KPbIrH6 (F-43m)

KPbIrH6 was modelled from NaPbIrH6 (F-43m; itself a constructed crystal) by replacing Na by K.

Structure relaxed by HSE06 in our DFT code. Also run on that structure: RPA@r2SCAN (VASP). Relaxed separately: r2SCAN (our DFT code) and the machine-learned potential SevenNet-0.

Computing times, on virtual CPUs of a shared Intel Xeon server
Method | k-points | One run
HSE06 (our DFT code) | 6×6×6 | 82 s on 2 CPUs
r2SCAN (our DFT code) | 6×6×6 | 33 s on 1 CPU
r2SCAN+rVV10 (our DFT code) | 6×6×6 | 17 s on 1 CPU
TASK (VASP) | 6×6×6 | not given
LC-ωPBE (our DFT code) | 3×3×3 | 36 s on 1 CPU
RPA@r2SCAN (VASP) | n/a | not given
SevenNet-0 | n/a | under 1 s on 1 CPU
One run is the wall time to compute the 9-atom cell from scratch, at fixed geometry with those k-points, plus any analysis of its bands, orbitals and charges, which differs between methods. Semilocal runs correct the energies, forces and stresses of LC-ωPBE (our DFT code) for a coarse k-mesh, and a single run's time leaves them out. The RPA's time for a cell covers about twenty starts of its program, on the primitive cell and several k-meshes, which count as one run.

A machine-learned potential finds that this structure, once disturbed, distorts and gains at least 11 meV per atom. Spin-orbit coupling is left out of the properties listed below, though the crystal holds Ir and Pb. The RPA's numerical error is about 5 meV per atom in a crystal with a clear gap and 15 in one without, or at times three times that, so it doesn't resolve smaller differences.

The crystal is cubic, F-43m (No. 216), with a = 7.712 Å. Its sites are H 24g (0.033, 1/4, 1/4); K 4a (0, 0, 0); Ir 4c (1/4, 1/4, 1/4); Pb 4b (0, 0, 1/2).

Property | Method and value
Band gap (eV) | HSE06 gives 3.09, r2SCAN gives 2.48
Formation energy (eV/atom) | HSE06 gives −0.208, r2SCAN gives −0.213, RPA@r2SCAN gives −0.106, SevenNet-0 gives −0.236
Volume per atom (Å³) | HSE06 gives 12.74, r2SCAN gives 12.68, SevenNet-0 gives 12.23
Harmonic-mean electron mass (m_e) | r2SCAN gives 0.536
Highest TO phonon at Γ (cm⁻¹) | HSE06 gives 2033, r2SCAN gives 2022, SevenNet-0 gives 1979

In HSE06 the gap is nearly direct. LC-ωPBE typically makes a semiconductor's gap 4.5 eV too wide. The hybrid LC-ωPBE in our DFT code disagrees on the band gap, giving 7.80 eV.

At 0 K, HSE06 finds no imaginary vibration at the zone centre, though PBEsol in our DFT code finds almost no stiffness against one strain.